Relaxed structures from a DFT study of Lu on Hf's site in HfO2 (Pca21)

They can include metastable forms and reference structures, such as a clean host or a free molecule. Learned potentials proposed many of the starting structures, and made any amorphous part.

A periodic cell (Hf47LuO96, net moment 1 μB), relaxed in HSE06:
144
Lattice="-5.2461 -10.0602 5.0588 -5.2461 5.0301 -10.1176 5.2461 -5.0301 -10.1176" pbc="T T T"
Hf -0.163 -1.167 -17.709
O -1.404 -4.84 -16.45
O -1.407 0.183 -16.436
O -0.714 -2.177 -15.887
Hf -2.449 -6.201 -15.174
Hf 0.173 -3.854 -15.182
Hf -2.439 -1.183 -15.16
O -3.845 -5.203 -13.898
O -1.22 -4.785 -13.918
O -3.836 -0.189 -13.911
O -1.219 0.193 -13.905
O -4.789 -7.829 -13.418
O -1.937 -7.1 -13.392
O -4.541 -2.862 -13.353
O 0.707 -2.856 -13.366
O -1.92 -2.146 -13.344
Hf -0.194 -6.198 -12.658
Hf 2.445 -3.855 -12.654
Lu -2.773 -8.896 -12.618
Hf -5.396 -6.081 -12.589
Hf -2.775 -3.84 -12.639
Hf -0.163 -1.167 -12.645
Hf -2.788 1.172 -12.636
O -4.012 -5.181 -11.357
O 1.216 -5.217 -11.382
O 3.834 -4.852 -11.395
O -1.397 -4.83 -11.379
O -4.022 -0.186 -11.38
O -1.396 0.192 -11.378
O -4.06 -10.284 -11.341
O -1.351 -9.917 -11.346
O -5.954 -7.169 -10.818
O -0.72 -7.209 -10.845
O 1.922 -2.859 -10.84
O -3.317 -2.848 -10.821
O -5.942 -2.157 -10.822
O -0.691 -2.165 -10.831
O -3.328 2.169 -10.827
O -3.374 -7.853 -10.737
Hf -2.457 -11.234 -10.116
Hf -5.074 -8.874 -10.103
Hf 0.164 -8.904 -10.124
Hf -2.446 -6.196 -10.102
Hf 2.784 -6.22 -10.124
Hf 0.177 -3.858 -10.121
Hf -5.067 -3.827 -10.079
Hf -2.438 -1.168 -10.108
Hf -5.07 1.176 -10.109
O 1.381 -5.254 -8.853
O 3.98 -4.843 -8.863
O -3.83 -0.192 -8.852
O -6.465 0.189 -8.857
O -3.839 -10.246 -8.837
O -1.224 -9.863 -8.842
O -3.838 -5.215 -8.837
O -6.464 -4.834 -8.85
O -1.206 -4.828 -8.843
O -1.197 0.185 -8.849
O -1.922 -12.227 -8.308
O -4.564 -7.906 -8.252
O 0.693 -7.905 -8.297
O -7.173 -7.195 -8.301
O -1.925 -7.182 -8.287
O 3.319 -7.2 -8.305
O -4.53 -2.854 -8.291
O 0.776 -2.85 -8.312
O -7.165 -2.168 -8.302
O -1.892 -2.18 -8.303
O -4.553 2.15 -8.285
Hf -0.172 -11.233 -7.594
Hf -2.799 -8.876 -7.592
Hf 2.448 -8.887 -7.586
Hf -5.424 -6.201 -7.574
Hf -0.181 -6.22 -7.584
Hf -8.043 -3.857 -7.583
Hf -2.786 -3.859 -7.572
Hf 2.426 -3.95 -7.568
Hf -5.422 -1.164 -7.582
Hf -0.16 -1.177 -7.581
Hf -2.79 1.171 -7.576
O -9.279 -5.223 -6.354
O -4.016 -10.253 -6.317
O 1.207 -10.247 -6.321
O -1.405 -9.858 -6.328
O -4.03 -5.225 -6.315
O 1.221 -5.231 -6.324
O -6.663 -4.841 -6.325
O -1.401 -4.843 -6.317
O -4.028 -0.2 -6.323
O -1.403 0.172 -6.327
O -0.737 -12.236 -5.813
O -3.317 -7.899 -5.756
O 1.919 -7.895 -5.767
O -5.957 -7.204 -5.771
O -0.699 -7.195 -5.765
O -3.32 -2.869 -5.768
O 1.924 -2.866 -5.79
O -5.956 -2.174 -5.783
O -0.697 -2.175 -5.774
O -3.319 2.154 -5.768
O -8.598 -2.869 -5.746
Hf 0.128 -13.953 -5.108
Hf -2.453 -11.209 -5.116
Hf -5.074 -8.878 -5.058
Hf 0.177 -8.881 -5.054
Hf -5.079 -3.864 -5.051
Hf -2.456 -1.176 -5.057
Hf -7.711 -6.192 -5.039
Hf -2.449 -6.202 -5.048
Hf 0.173 -3.858 -5.049
O -3.807 -10.282 -3.786
O -1.228 -9.877 -3.796
O -9.173 -5.245 -3.839
O -3.82 -5.22 -3.788
O -6.417 -4.899 -3.824
O -1.208 -4.841 -3.792
O -3.846 -0.194 -3.796
O -1.22 0.186 -3.798
O 0.709 -2.865 -3.251
O -1.824 -12.289 -3.247
O -4.543 -7.908 -3.247
O -7.179 -7.2 -3.236
O -1.913 -7.195 -3.236
O -4.557 -2.868 -3.239
O -1.922 -2.172 -3.248
Hf -2.804 -8.874 -2.526
Hf -5.414 -6.209 -2.518
Hf -0.163 -6.196 -2.521
Hf -2.795 -3.861 -2.526
Hf -0.172 -1.182 -2.539
O -4.024 -10.252 -1.266
O -1.41 -9.849 -1.26
O -4.009 -5.234 -1.266
O -1.398 -4.835 -1.266
O -3.325 -7.893 -0.715
O -5.956 -7.23 -0.718
O -3.335 -2.874 -0.716
O -0.707 -2.169 -0.718
Hf -2.451 -11.241 0.012
Hf -5.075 -8.894 0.004
Hf -2.45 -6.199 0.001
O -3.839 -10.25 1.26
O -3.842 -5.224 1.262
O -4.543 -7.895 1.816

A periodic cell (Hf47LuO96, charge +1, net moment 2 μB), relaxed in HSE06:
144
Lattice="-5.2461 -10.0602 5.0588 -5.2461 5.0301 -10.1176 5.2461 -5.0301 -10.1176" pbc="T T T"
Hf -0.168 -1.178 -17.709
O -1.403 -4.833 -16.452
O -1.412 0.172 -16.416
O -0.71 -2.17 -15.876
Hf -2.448 -6.202 -15.185
Hf 0.174 -3.856 -15.181
Hf -2.456 -1.203 -15.153
O -3.844 -5.197 -13.908
O -1.221 -4.791 -13.919
O -3.837 -0.188 -13.908
O -1.233 0.164 -13.879
O -4.761 -7.822 -13.445
O -1.945 -7.1 -13.4
O -4.537 -2.858 -13.363
O 0.707 -2.863 -13.356
O -1.917 -2.153 -13.339
Lu -2.779 -8.915 -12.682
Hf -0.201 -6.198 -12.665
Hf 2.448 -3.863 -12.655
Hf -5.362 -6.071 -12.629
Hf -2.778 -3.832 -12.647
Hf -0.161 -1.189 -12.615
Hf -2.796 1.169 -12.626
O -3.99 -5.174 -11.36
O 1.209 -5.226 -11.377
O 3.827 -4.856 -11.389
O -1.373 -4.795 -11.379
O -4.03 -0.187 -11.378
O -1.4 0.191 -11.368
O -4.055 -10.259 -11.341
O -1.381 -9.901 -11.348
O -0.816 -7.232 -10.857
O -3.491 -7.755 -10.778
O -5.793 -7.21 -10.831
O 1.929 -2.859 -10.838
O -3.312 -2.847 -10.818
O -5.949 -2.167 -10.832
O -0.684 -2.155 -10.811
O -3.339 2.169 -10.834
Hf -2.45 -11.245 -10.116
Hf -5.123 -8.983 -10.056
Hf 0.149 -8.908 -10.123
Hf 2.777 -6.223 -10.12
Hf -2.408 -6.078 -10.078
Hf -5.065 -3.817 -10.076
Hf 0.204 -3.843 -10.118
Hf -2.442 -1.163 -10.098
Hf -5.079 1.172 -10.108
O -6.452 -4.843 -8.852
O 3.98 -4.84 -8.853
O -3.834 -0.189 -8.851
O -6.474 0.189 -8.86
O -3.837 -10.25 -8.837
O -1.232 -9.865 -8.84
O 1.378 -5.252 -8.849
O -3.834 -5.2 -8.825
O -1.203 -4.814 -8.844
O -1.197 0.189 -8.843
O -1.921 -12.236 -8.313
O -4.561 -7.925 -8.251
O 0.688 -7.902 -8.304
O -7.153 -7.214 -8.324
O -1.929 -7.179 -8.317
O 3.318 -7.2 -8.302
O -4.531 -2.845 -8.293
O 0.792 -2.844 -8.303
O -7.165 -2.168 -8.307
O -1.891 -2.173 -8.292
O -4.558 2.147 -8.285
Hf -0.175 -11.238 -7.595
Hf -2.798 -8.866 -7.58
Hf 2.444 -8.894 -7.595
Hf -5.414 -6.213 -7.571
Hf -0.18 -6.221 -7.577
Hf 2.433 -3.951 -7.566
Hf -8.037 -3.852 -7.578
Hf -5.423 -1.157 -7.582
Hf -0.156 -1.17 -7.578
Hf -2.79 1.171 -7.576
Hf -2.791 -3.837 -7.549
O -9.283 -5.225 -6.363
O -4.01 -10.255 -6.312
O 1.208 -10.25 -6.327
O -1.403 -9.859 -6.326
O -4.033 -5.222 -6.31
O 1.221 -5.223 -6.321
O -6.663 -4.85 -6.331
O -1.401 -4.842 -6.32
O -4.026 -0.2 -6.321
O -1.4 0.177 -6.322
O -0.738 -12.237 -5.813
O -3.319 -7.893 -5.758
O 1.913 -7.898 -5.777
O -5.961 -7.211 -5.775
O -0.705 -7.197 -5.777
O -3.322 -2.865 -5.759
O 1.985 -2.858 -5.783
O -5.959 -2.174 -5.79
O -0.683 -2.175 -5.772
O -3.325 2.158 -5.771
O -8.596 -2.876 -5.749
Hf 0.124 -13.956 -5.116
Hf -2.449 -11.203 -5.112
Hf -5.074 -8.88 -5.054
Hf 0.173 -8.88 -5.066
Hf -7.712 -6.201 -5.051
Hf -5.085 -3.863 -5.052
Hf -2.451 -1.172 -5.053
Hf -2.453 -6.195 -5.045
Hf 0.179 -3.856 -5.045
O -3.802 -10.279 -3.781
O -1.225 -9.872 -3.801
O -9.18 -5.26 -3.848
O -3.826 -5.217 -3.786
O -6.428 -4.897 -3.83
O -1.205 -4.837 -3.797
O -3.845 -0.196 -3.795
O -1.213 0.18 -3.794
O 0.716 -2.86 -3.256
O -1.799 -12.286 -3.226
O -4.54 -7.906 -3.244
O -7.182 -7.199 -3.238
O -1.913 -7.196 -3.24
O -4.57 -2.867 -3.238
O -1.926 -2.175 -3.247
Hf -2.799 -8.875 -2.521
Hf -5.418 -6.211 -2.522
Hf -0.169 -6.196 -2.524
Hf -2.806 -3.858 -2.524
Hf -0.178 -1.191 -2.533
O -4.021 -10.251 -1.261
O -1.397 -9.893 -1.263
O -4.026 -5.232 -1.264
O -1.411 -4.838 -1.268
O -3.321 -7.9 -0.714
O -5.953 -7.222 -0.719
O -3.371 -2.861 -0.72
O -0.722 -2.177 -0.721
Hf -2.454 -11.216 0.033
Hf -5.075 -8.891 0.004
Hf -2.458 -6.201 -0.001
O -3.823 -10.254 1.252
O -3.852 -5.225 1.256
O -4.543 -7.901 1.817

A periodic cell (Hf47LuO96, net moment 1 μB), relaxed in HSE06:
144
Lattice="-5.2461 -10.0602 5.0588 -5.2461 5.0301 -10.1176 5.2461 -5.0301 -10.1176" pbc="T T T"
Hf -0.167 -1.167 -17.706
O -1.406 -4.835 -16.452
O -1.422 0.18 -16.423
O -0.712 -2.164 -15.874
Hf -2.444 -6.204 -15.18
Hf 0.173 -3.848 -15.182
Hf -2.468 -1.191 -15.165
O -3.843 -5.197 -13.927
O -1.216 -4.782 -13.92
O -3.84 -0.185 -13.905
O -1.235 0.164 -13.883
O -4.58 -7.85 -13.438
O -1.879 -7.106 -13.423
O -4.537 -2.852 -13.369
O 0.707 -2.861 -13.352
O -1.926 -2.156 -13.341
Lu -2.768 -8.902 -12.704
Hf -5.396 -6.199 -12.679
Hf -0.185 -6.191 -12.668
Hf -2.792 -3.849 -12.659
Hf 2.454 -3.861 -12.643
Hf -0.168 -1.19 -12.613
Hf -2.802 1.174 -12.629
O -3.995 -5.228 -11.384
O 1.217 -5.224 -11.372
O -1.37 -4.793 -11.384
O 3.833 -4.848 -11.38
O -4.035 -0.192 -11.376
O -1.413 0.188 -11.371
O -4.053 -10.254 -11.338
O -1.37 -9.899 -11.335
O -0.803 -7.225 -10.855
O -3.441 -7.784 -10.763
O -5.831 -7.232 -10.844
O -3.32 -2.87 -10.826
O 1.922 -2.859 -10.831
O -5.949 -2.173 -10.837
O -0.695 -2.153 -10.807
O -3.339 2.166 -10.83
Hf -2.447 -11.237 -10.113
Hf -5.133 -8.98 -10.061
Hf 0.155 -8.904 -10.119
Hf 2.783 -6.203 -10.109
Hf -2.402 -6.072 -10.081
Hf -5.072 -3.853 -10.113
Hf 0.199 -3.842 -10.113
Hf -2.458 -1.171 -10.105
Hf -5.084 1.174 -10.105
O -6.451 -4.851 -8.857
O -3.843 -0.191 -8.853
O -6.476 0.188 -8.86
O -3.836 -10.249 -8.835
O -1.226 -9.864 -8.829
O -3.838 -5.204 -8.837
O 1.396 -5.22 -8.845
O -1.211 -4.817 -8.846
O 4.001 -4.823 -8.843
O -1.218 0.192 -8.848
O -1.92 -12.235 -8.306
O -4.562 -7.922 -8.26
O 0.694 -7.887 -8.309
O -7.156 -7.214 -8.325
O -1.928 -7.182 -8.315
O 3.323 -7.196 -8.303
O -4.543 -2.855 -8.308
O 0.71 -2.859 -8.294
O -7.166 -2.168 -8.314
O -1.921 -2.16 -8.29
O -4.564 2.141 -8.276
Hf -0.179 -11.24 -7.581
Hf -2.796 -8.873 -7.568
Hf 2.444 -8.889 -7.594
Hf -5.416 -6.216 -7.575
Hf -0.168 -6.205 -7.572
Hf -8.038 -3.854 -7.587
Hf 2.455 -3.854 -7.584
Hf -2.803 -3.834 -7.558
Hf -5.421 -1.166 -7.589
Hf -0.169 -1.167 -7.584
Hf -2.797 1.172 -7.579
O -9.275 -5.215 -6.353
O -4.027 -10.25 -6.311
O 1.205 -10.241 -6.336
O -1.411 -9.866 -6.312
O -4.036 -5.219 -6.314
O 1.213 -5.212 -6.317
O -6.659 -4.846 -6.335
O -1.409 -4.837 -6.321
O -4.028 -0.196 -6.321
O -1.404 0.184 -6.321
O -0.721 -12.23 -5.786
O -3.326 -7.887 -5.761
O 1.911 -7.892 -5.783
O -5.962 -7.212 -5.783
O -0.706 -7.194 -5.778
O -8.573 -2.864 -5.786
O -3.322 -2.861 -5.765
O 1.961 -2.861 -5.758
O -5.947 -2.174 -5.801
O -0.691 -2.167 -5.77
O -3.324 2.165 -5.77
Hf 0.166 -13.924 -5.06
Hf -5.079 -8.886 -5.052
Hf 0.166 -8.888 -5.064
Hf -7.706 -6.205 -5.055
Hf -5.081 -3.859 -5.053
Hf -2.449 -1.169 -5.053
Hf -2.451 -11.227 -5.048
Hf -2.453 -6.195 -5.047
Hf 0.177 -3.852 -5.048
O -3.842 -10.247 -3.79
O -1.218 -9.862 -3.796
O -9.163 -5.299 -3.844
O -3.819 -5.211 -3.787
O -6.416 -4.903 -3.834
O -1.206 -4.837 -3.795
O -3.841 -0.189 -3.793
O -1.212 0.186 -3.791
O -1.933 -12.205 -3.218
O -4.538 -7.895 -3.244
O -7.176 -7.203 -3.238
O -1.916 -7.197 -3.241
O -4.549 -2.863 -3.242
O 0.706 -2.86 -3.24
O -1.922 -2.168 -3.246
Hf -2.79 -8.89 -2.524
Hf -5.414 -6.212 -2.518
Hf -0.172 -6.199 -2.525
Hf -2.799 -3.852 -2.522
Hf -0.174 -1.176 -2.521
O -4.022 -10.254 -1.266
O -1.391 -9.891 -1.263
O -4.02 -5.228 -1.265
O -1.409 -4.838 -1.265
O -3.321 -7.901 -0.717
O -5.952 -7.222 -0.716
O -3.363 -2.852 -0.717
O -0.719 -2.173 -0.716
Hf -2.445 -11.219 0.012
Hf -5.072 -8.892 0.002
Hf -2.456 -6.204 -0.001
O -3.824 -10.257 1.249
O -3.851 -5.22 1.255
O -4.543 -7.896 1.808

A periodic cell (Hf47LuO96, charge -1), relaxed in HSE06:
144
Lattice="-5.2461 -10.0602 5.0588 -5.2461 5.0301 -10.1176 5.2461 -5.0301 -10.1176" pbc="T T T"
Hf -0.164 -1.158 -17.707
O -1.406 -4.841 -16.451
O -1.413 0.189 -16.442
O -0.716 -2.172 -15.884
Hf -2.443 -6.202 -15.171
Hf 0.173 -3.847 -15.181
Hf -2.449 -1.172 -15.171
O -3.838 -5.197 -13.922
O -1.213 -4.777 -13.919
O -3.837 -0.184 -13.908
O -1.22 0.19 -13.905
O -4.597 -7.85 -13.42
O -1.877 -7.104 -13.413
O -4.54 -2.854 -13.361
O 0.706 -2.857 -13.359
O -1.927 -2.15 -13.346
Hf -0.181 -6.192 -12.659
Lu -2.773 -8.873 -12.629
Hf -5.419 -6.206 -12.649
Hf -2.789 -3.855 -12.649
Hf 2.45 -3.855 -12.641
Hf -0.17 -1.17 -12.64
Hf -2.793 1.175 -12.637
O -4.027 -5.22 -11.388
O 1.219 -5.217 -11.376
O -1.4 -4.834 -11.383
O 3.836 -4.846 -11.385
O -4.027 -0.189 -11.378
O -1.409 0.189 -11.377
O -4.054 -10.29 -11.337
O -1.339 -9.919 -11.336
O -5.96 -7.201 -10.838
O -0.717 -7.209 -10.847
O -3.325 -2.865 -10.828
O 1.913 -2.862 -10.83
O -5.944 -2.166 -10.83
O -0.703 -2.165 -10.826
O -3.329 2.167 -10.824
O -3.358 -7.876 -10.707
Hf -2.451 -11.229 -10.114
Hf -5.068 -8.889 -10.102
Hf 0.166 -8.902 -10.122
Hf -2.451 -6.204 -10.105
Hf 2.787 -6.201 -10.113
Hf -5.075 -3.862 -10.116
Hf 0.167 -3.861 -10.114
Hf -2.453 -1.175 -10.113
Hf -5.075 1.178 -10.106
O -6.464 -4.842 -8.856
O 3.999 -4.824 -8.853
O -3.839 -0.195 -8.853
O -6.467 0.187 -8.858
O -1.217 0.187 -8.852
O -3.837 -10.254 -8.83
O -1.22 -9.864 -8.831
O -3.847 -5.224 -8.85
O 1.396 -5.223 -8.849
O -1.219 -4.837 -8.847
O -1.921 -12.23 -8.302
O 0.697 -7.891 -8.303
O -7.174 -7.196 -8.306
O -1.924 -7.184 -8.277
O 3.324 -7.196 -8.307
O -4.542 -2.865 -8.306
O 0.694 -2.868 -8.3
O -7.165 -2.168 -8.31
O -1.923 -2.169 -8.3
O -4.56 2.142 -8.275
O -4.568 -7.912 -8.248
Hf -0.177 -11.235 -7.579
Hf -2.798 -8.883 -7.579
Hf 2.447 -8.884 -7.587
Hf -5.426 -6.206 -7.576
Hf -0.171 -6.204 -7.579
Hf -8.043 -3.857 -7.589
Hf -2.798 -3.86 -7.583
Hf 2.449 -3.856 -7.584
Hf -5.419 -1.174 -7.589
Hf -0.172 -1.175 -7.586
Hf -2.797 1.172 -7.578
O -4.032 -10.25 -6.312
O 1.204 -10.238 -6.331
O -1.413 -9.865 -6.313
O -9.272 -5.211 -6.344
O -4.032 -5.223 -6.32
O 1.214 -5.217 -6.319
O -6.659 -4.839 -6.33
O -1.408 -4.837 -6.319
O -4.03 -0.199 -6.322
O -1.409 0.176 -6.324
O -0.722 -12.231 -5.787
O -3.322 -7.895 -5.754
O 1.917 -7.887 -5.777
O -5.959 -7.205 -5.776
O -0.699 -7.19 -5.764
O -8.575 -2.855 -5.786
O -3.32 -2.867 -5.774
O 1.915 -2.863 -5.767
O -5.943 -2.174 -5.794
O -0.701 -2.168 -5.77
O -3.317 2.156 -5.764
Hf -2.457 -11.233 -5.052
Hf -5.079 -8.884 -5.054
Hf 0.171 -8.887 -5.054
Hf -2.449 -6.202 -5.05
Hf -5.076 -3.861 -5.051
Hf 0.172 -3.855 -5.051
Hf -2.455 -1.176 -5.054
Hf 0.172 -13.919 -5.049
Hf -7.706 -6.193 -5.041
O -3.846 -10.251 -3.792
O -1.219 -9.867 -3.793
O -9.158 -5.285 -3.831
O -3.816 -5.215 -3.791
O -6.411 -4.9 -3.827
O -1.208 -4.842 -3.791
O -3.84 -0.189 -3.793
O -1.218 0.188 -3.794
O -1.953 -12.208 -3.231
O -4.541 -7.898 -3.244
O -7.174 -7.205 -3.235
O -1.917 -7.197 -3.236
O -4.538 -2.865 -3.244
O 0.702 -2.863 -3.236
O -1.917 -2.168 -3.246
Hf -2.795 -8.889 -2.527
Hf -5.413 -6.208 -2.516
Hf -0.165 -6.201 -2.523
Hf -2.79 -3.856 -2.524
Hf -0.17 -1.17 -2.523
O -4.029 -10.254 -1.268
O -1.409 -9.861 -1.26
O -4.003 -5.232 -1.267
O -1.397 -4.836 -1.263
O -3.324 -7.898 -0.715
O -5.955 -7.233 -0.717
O -3.331 -2.865 -0.714
O -0.706 -2.166 -0.712
Hf -2.449 -11.234 -0.002
Hf -5.075 -8.895 0.004
Hf -2.449 -6.203 0
O -3.84 -10.254 1.259
O -3.841 -5.22 1.26
O -4.544 -7.891 1.809
